Relaxed structures: Pd3In7 with Au on 1 of 6 Pd sites and Zn on 3 of 14 In sites

The cell and atoms relaxed within their starting symmetry. The learned potential PET-MAD chose the sites of any additives.

The crystal (AuIn11Pd5Zn3), relaxed in r2SCAN:
{"group": "Cm", "cell": {"a": 13.195, "b": 9.426, "c": 9.254, "beta": 134.26}, "sites": [["Au", "2a", 0.3425, 0, 0.3672], ["In", "2a", 0.0055, 0.5, 0.2562], ["In", "2a", 0.2508, 0.5, 0.2442], ["In", "2a", 0.2575, 0, 0.7285], ["In", "4b", 0.0089, 0.2489, 0.5178], ["In", "4b", 0.1599, 0.1627, 0.0032], ["In", "4b", 0.3266, 0.3274, 0.6535], ["In", "4b", 0.3434, 0.3366, 0.0053], ["Pd", "2a", 0.0001, 0, 0.6559], ["Pd", "2a", 0.0032, 0, 0.3483], ["Pd", "2a", 0.1509, 0.5, 0.6567], ["Pd", "4b", 0.0024, 0.3478, 0.0012], ["Zn", "2a", 0.0147, 0.5, 0.7717], ["Zn", "4b", 0.1463, 0.1534, 0.3047]]}
